Relaxed structures from a DFT study of a 5-layer stack of BN in Ab Bc Cb Bc Cb stacking; sites lettered from the bottom, anions in capitals

They can include metastable forms, forms that only their symmetry keeps from distorting, and reference structures, such as a clean host or a free molecule. Many lattices were held, and may come from another functional.

A free-standing sheet (5 B and 5 N atoms), relaxed in r2SCAN+rVV10:
10
Lattice="2.1632 -1.2489 0 2.1632 1.2489 0 0 0 27" pbc="T T F"
N 0 0 6.949
B 1.442 0 6.951
N 1.442 0 10.227
B 2.884 0 10.228
B 1.442 0 13.5
N 2.884 0 13.5
N 1.442 0 16.769
B 2.884 0 16.769
B 1.442 0 20.053
N 2.884 0 20.055

A free-standing sheet (5 B and 5 N atoms), relaxed in rev-vdW-DF2:
10
Lattice="2.1726 -1.2544 0 2.1726 1.2544 0 0 0 27" pbc="T T F"
N 0 0 6.951
B 1.448 0 6.952
N 1.448 0 10.224
B 2.897 0 10.225
B 1.448 0 13.499
N 2.897 0 13.499
N 1.448 0 16.77
B 2.897 0 16.77
B 1.448 0 20.053
N 2.897 0 20.055

A free-standing sheet (5 B and 5 N atoms), relaxed in optB86b-vdW:
10
Lattice="2.1739 -1.2551 0 2.1739 1.2551 0 0 0 27" pbc="T T F"
N 0 0 6.976
B 1.449 0 6.978
N 1.449 0 10.236
B 2.899 0 10.237
B 1.449 0 13.5
N 2.899 0 13.499
N 1.449 0 16.758
B 2.899 0 16.758
B 1.449 0 20.028
N 2.899 0 20.029

A free-standing sheet (5 B and 5 N atoms), relaxed in LDA:
10
Lattice="2.156 -1.2447 0 2.156 1.2447 0 0 0 27" pbc="T T F"
N 0 0 7.016
B 1.437 0 7.018
N 1.437 0 10.245
B 2.875 0 10.246
B 1.437 0 13.499
N 2.875 0 13.499
N 1.437 0 16.746
B 2.875 0 16.746
B 1.437 0 19.991
N 2.875 0 19.994
